Relaxed structures from a DFT study of these cases:
- tetrakis(tert-butoxo)hafnium adsorbed on a full inhibitor layer of butanethiol (bound by BuSH → C4H9S* + ½ H2; 6.1 per nm²) on bare Cu(111)
- the reaction Hf(OtBu)4 → Hf(OtBu)3* + OtBu* (Hf(OtBu)4 = tetrakis(tert-butoxo)hafnium) at a full inhibitor layer of butanethiol (bound by BuSH → C4H9S* + ½ H2; 6.1 per nm²) on bare Cu(111)
- the reaction [C4H9S]* + Hf(OtBu)4 → OtBu* + [C4H9S]Hf(OtBu)3* (Hf(OtBu)4 = tetrakis(tert-butoxo)hafnium) at a full inhibitor layer of butanethiol (bound by BuSH → C4H9S* + ½ H2; 6.1 per nm²) on bare Cu(111)
- the reaction Hf(OtBu)4 → C16H35HfO4* + H* (by C-H scission; Hf(OtBu)4 = tetrakis(tert-butoxo)hafnium) at a full inhibitor layer of butanethiol (bound by BuSH → C4H9S* + ½ H2; 6.1 per nm²) on bare Cu(111)
- tetrakis(tert-butoxo)hafnium adsorbed on a full inhibitor layer of butanethiol (bound by BuSH → C4H9S* + ½ H2; 6.1 per nm²), less one molecule per cell, on bare Cu(111)
- the reaction Hf(OtBu)4 → C16H35HfO4* + H* (by C-H scission; Hf(OtBu)4 = tetrakis(tert-butoxo)hafnium) at a full inhibitor layer of butanethiol (bound by BuSH → C4H9S* + ½ H2; 6.1 per nm²), less one molecule per cell, on bare Cu(111)
- the reaction [C4H9S]* + Hf(OtBu)4 → OtBu* + [C4H9S]Hf(OtBu)3* (Hf(OtBu)4 = tetrakis(tert-butoxo)hafnium) at a full inhibitor layer of butanethiol (bound by BuSH → C4H9S* + ½ H2; 6.1 per nm²), less one molecule per cell, on bare Cu(111)
- the reaction Hf(OtBu)4 → Hf(OtBu)3* + OtBu* (Hf(OtBu)4 = tetrakis(tert-butoxo)hafnium) at a full inhibitor layer of butanethiol (bound by BuSH → C4H9S* + ½ H2; 6.1 per nm²), less one molecule per cell, on bare Cu(111)

They can include metastable forms and reference structures, such as a clean host or a free molecule. Learned potentials proposed many of the starting structures, and made any amorphous part.

A slab (C32Cu108H72OS7), relaxed in r2SCAN+rVV10 with the first 54 atoms held:
220
Lattice="13.0813 0 0 -6.5407 11.3288 0 0 0 35" pbc="T T F"
Cu 2.907 0 6
Cu 7.267 0 6
Cu 11.628 0 6
Cu 0.727 1.259 6
Cu 5.087 1.259 6
Cu 9.448 1.259 6
Cu -1.454 2.518 6
Cu 2.907 2.518 6
Cu 7.267 2.518 6
Cu 0.727 3.776 6
Cu 5.087 3.776 6
Cu 9.448 3.776 6
Cu -1.454 5.035 6
Cu 2.907 5.035 6
Cu 7.267 5.035 6
Cu -3.634 6.294 6
Cu 0.727 6.294 6
Cu 5.087 6.294 6
Cu -1.454 7.553 6
Cu 2.907 7.553 6
Cu 7.267 7.553 6
Cu -3.634 8.811 6
Cu 0.727 8.811 6
Cu 5.087 8.811 6
Cu -5.814 10.07 6
Cu -1.453 10.07 6
Cu 2.907 10.07 6
Cu 1.454 0 8.055
Cu 5.814 0 8.055
Cu 10.174 0 8.055
Cu -0.727 1.259 8.055
Cu 3.634 1.259 8.055
Cu 7.994 1.259 8.055
Cu 1.454 2.518 8.055
Cu 5.814 2.518 8.055
Cu 10.174 2.518 8.055
Cu -0.727 3.776 8.055
Cu 3.634 3.776 8.055
Cu 7.994 3.776 8.055
Cu -2.907 5.035 8.055
Cu 1.454 5.035 8.055
Cu 5.814 5.035 8.055
Cu -0.727 6.294 8.055
Cu 3.634 6.294 8.055
Cu 7.994 6.294 8.055
Cu -2.907 7.553 8.055
Cu 1.454 7.553 8.055
Cu 5.814 7.553 8.055
Cu -5.087 8.811 8.055
Cu -0.727 8.811 8.055
Cu 3.634 8.811 8.055
Cu -2.907 10.07 8.055
Cu 1.454 10.07 8.055
Cu 5.814 10.07 8.055
Cu 2.172 1.253 10.143
Cu 10.883 1.257 10.118
Cu -0.002 2.506 10.088
Cu 4.376 2.509 10.122
Cu 8.716 2.5 10.083
Cu 6.542 3.739 10.114
Cu -2.167 3.756 10.121
Cu 2.197 3.766 10.12
Cu -0.027 5.048 10.125
Cu 4.351 5.01 10.091
Cu 8.729 5.036 10.086
Cu -2.182 6.298 10.13
Cu 2.172 6.293 10.087
Cu 6.514 6.296 10.094
Cu 4.328 7.537 10.106
Cu 8.717 7.525 10.116
Cu -0.007 7.554 10.055
Cu -2.206 8.788 10.114
Cu 2.154 8.81 10.067
Cu 6.551 8.811 10.104
Cu 0 10.046 10.09
Cu -4.369 10.061 10.111
Cu 4.353 10.068 10.079
Cu -6.526 11.314 10.127
Cu -2.185 11.323 10.083
Cu 2.162 11.308 10.089
Cu 6.545 1.212 10.176
Cu 9.434 1.205 12.149
Cu 9.431 3.74 12.078
Cu 0.732 3.822 12.082
Cu 7.282 5.065 12.077
Cu 0.706 6.316 12.137
Cu 5.039 6.331 12.139
Cu 7.234 7.513 12.13
Cu -1.377 7.603 12.137
Cu 2.841 7.62 12.142
Cu 5.078 8.805 12.096
Cu -1.474 10.05 12.068
Cu 2.96 10.039 12.091
Cu -3.625 11.271 12.132
Cu 5.067 11.273 12.11
Cu 5.116 1.218 12.177
Cu 0.75 1.287 12.185
Cu 11.608 2.514 12.187
Cu 2.911 2.609 12.177
Cu 7.276 2.585 12.188
Cu 5.15 3.793 12.166
Cu -1.426 5.046 12.207
Cu 2.859 5.107 12.159
Cu -3.629 6.297 12.213
Cu -3.601 8.771 12.182
Cu -5.826 10.102 12.214
Cu 0.735 11.067 12.185
S 0.833 8.415 13.171
S 7.897 1.205 13.857
S 3.607 1.35 13.912
S 4.43 5.02 13.944
S -0.525 1.594 14.031
S -2.81 5.142 14.005
S -4.978 8.933 13.987
H 4.816 7.868 14.436
H 0.254 3.845 14.511
H -2.011 7.264 14.844
H 6.419 6.039 14.898
H -3.076 10.151 14.895
H 5.429 2.509 14.976
C 1.07 8.334 14.994
H 9.879 1.798 15.121
C 0.271 2.901 15.069
H 2.136 8.517 15.147
H 1.313 2.6 15.19
C 5.378 5.974 15.223
C -2.062 6.261 15.277
H 0.855 7.312 15.317
H 0.399 10.347 15.309
C 8.88 1.469 15.413
C 4.631 1.875 15.365
H -1.042 5.905 15.442
C 4.761 7.342 15.402
C -3.899 9.599 15.352
H 5.319 10.096 15.357
H 3.696 7.229 15.63
H -0.817 9.132 15.66
H 1.519 0.041 15.807
H 5.077 0.958 15.761
H 8.101 3.427 15.818
C 0.252 9.358 15.758
H 8.956 0.482 15.884
H -3.504 8.713 15.851
H 3.406 3.522 15.96
H 5.321 5.378 16.139
H -1.459 3.4 16.225
C 8.184 2.458 16.328
H 6.518 8.139 16.342
H 3.874 9.723 16.258
C 4.992 9.651 16.301
C -4.687 10.459 16.318
C 3.802 2.603 16.405
C -0.439 3.042 16.4
H 9.198 6.606 16.355
H 7.164 2.113 16.519
C 5.432 8.2 16.464
C -2.871 6.234 16.559
H -5.586 9.919 16.618
H 2.939 1.995 16.691
H -0.534 2.056 16.875
H 0.334 4.993 16.894
H -2.993 5.196 16.891
H 5.473 10.338 17.066
C 0.666 9.393 17.226
H 3.543 0.03 17.317
H 5.528 3.483 17.33
C 0.298 3.991 17.341
H -2.044 8.075 17.319
H 1.743 9.603 17.289
H 1.34 3.67 17.428
H 9.936 2.969 17.467
H 5.196 7.834 17.468
H 6.578 0.099 17.577
C 4.63 2.94 17.642
C -3.902 10.803 17.58
C 8.92 2.609 17.656
C -2.219 7.052 17.67
H 0.532 8.402 17.676
H -1.229 6.637 17.886
Cu 3.984 10.473 17.92
C -0.076 10.441 18.037
H 1.406 1.183 18.116
H 9.027 1.625 18.127
H 4.987 2.013 18.106
H -3.56 9.877 18.055
H -1.144 10.216 18.092
H 8.018 4.527 18.159
H 3.521 4.71 18.227
C 1.798 0.269 18.572
C 8.205 3.551 18.617
C 3.868 3.77 18.666
C -0.333 4.055 18.725
H -1.386 4.344 18.669
H -4.048 7.5 18.746
H 7.241 3.137 18.922
C -3.055 7.082 18.941
H -5.602 11.01 18.91
H 2.991 3.236 19.038
H 0.33 10.508 19.046
H -0.291 3.08 19.215
H -3.198 6.076 19.341
O 2.955 10.949 19.282
H 0.178 4.775 19.368
H 2.373 0.555 19.454
H 8.792 3.713 19.524
H 4.497 4.014 19.525
H -2.582 7.688 19.716
H 11.874 0.781 19.786
H 10.564 1.953 19.989
C 11.044 1.079 20.435
H 5.023 9.729 20.505
C 3.498 11.259 20.548
H 8.356 1.208 20.978
C 4.185 10.028 21.142
H 3.479 9.197 21.188
C 8.864 0.354 21.431
H 11.453 1.364 21.408
H 1.609 10.862 21.513
H 4.57 10.219 22.147
H 9.194 0.632 22.434

A molecule (C16H36HfO3S), relaxed in r2SCAN+rVV10:
57
C16H36HfO3S
C 4.317 -0.088 -1.108
C 4.101 0.441 -2.522
C 2.702 1.01 -2.76
C 1.612 -0.049 -2.706
S -0.061 0.649 -3.043
H 4.118 0.693 -0.37
H 3.658 -0.929 -0.88
H 5.343 -0.43 -0.965
H 4.299 -0.354 -3.249
H 4.834 1.227 -2.725
H 2.48 1.78 -2.013
H 2.659 1.5 -3.736
H 1.631 -0.555 -1.73
H 1.789 -0.832 -3.448
Hf -0.662 0.213 -0.718
C -4.627 0.958 -1.275
C -3.785 0.891 -0.006
C -4.079 -0.385 0.775
C -4.009 2.124 0.861
O -2.42 0.871 -0.395
H -4.438 0.084 -1.9
H -5.691 0.99 -1.033
H -4.372 1.851 -1.847
H -5.125 -0.421 1.084
H -3.867 -1.261 0.158
H -3.452 -0.432 1.668
H -3.381 2.077 1.752
H -3.752 3.026 0.303
H -5.052 2.193 1.174
C 1.304 -2.98 0.227
C -0.22 -2.902 0.213
C -0.813 -4.018 -0.639
C -0.775 -2.949 1.633
O -0.595 -1.666 -0.367
H 1.646 -3.909 0.687
H 1.691 -2.939 -0.793
H 1.716 -2.14 0.791
H -0.443 -3.944 -1.663
H -1.901 -3.937 -0.659
H -0.544 -4.998 -0.24
H -0.521 -3.891 2.123
H -0.362 -2.129 2.224
H -1.862 -2.849 1.613
C 1.959 0.914 2.37
C 1.081 1.831 1.525
C 1.884 3.014 0.995
C -0.126 2.312 2.324
O 0.616 1.086 0.413
H 2.36 1.446 3.235
H 1.379 0.061 2.726
H 2.793 0.54 1.774
H 2.259 3.628 1.816
H 1.258 3.634 0.351
H 2.734 2.659 0.41
H 0.185 2.896 3.193
H -0.709 1.457 2.674
H -0.768 2.934 1.698
